Relaxed structures: NiAl with Co on 1 of 10 Ni sites and In on 3 of 10 Al sites

The cell and atoms relaxed within their starting symmetry. The learned potential PET-MAD chose the sites of any additives.

The crystal (Al7CoIn3Ni9), relaxed in r2SCAN:
20
Lattice="6.6961 0.0974 0.0486 -2.5894 5.9504 -0.0245 -1.3003 -0.5952 6.3781" pbc="T T T"
Co 4.046 5.99 0.065
Al 3.41 3.591 0.34
Ni 2.754 1.157 0.762
Al -0.61 4.718 0.965
Ni 5.267 2.282 1.295
Al 2.111 5.874 1.607
Ni 1.531 3.505 1.959
Al 0.71 0.976 2.232
Ni 4.022 4.617 2.473
Al 3.394 2.203 2.888
Ni 2.79 -0.163 3.153
In -0.575 3.251 3.468
Ni 5.271 0.865 3.799
Al 2.1 4.463 4.17
Ni 1.565 2.068 4.437
In 0.712 -0.42 4.787
Ni 3.943 3.144 5.153
Al 3.392 0.74 5.454
Ni 0.237 4.337 5.845
In -0.614 1.87 6.101
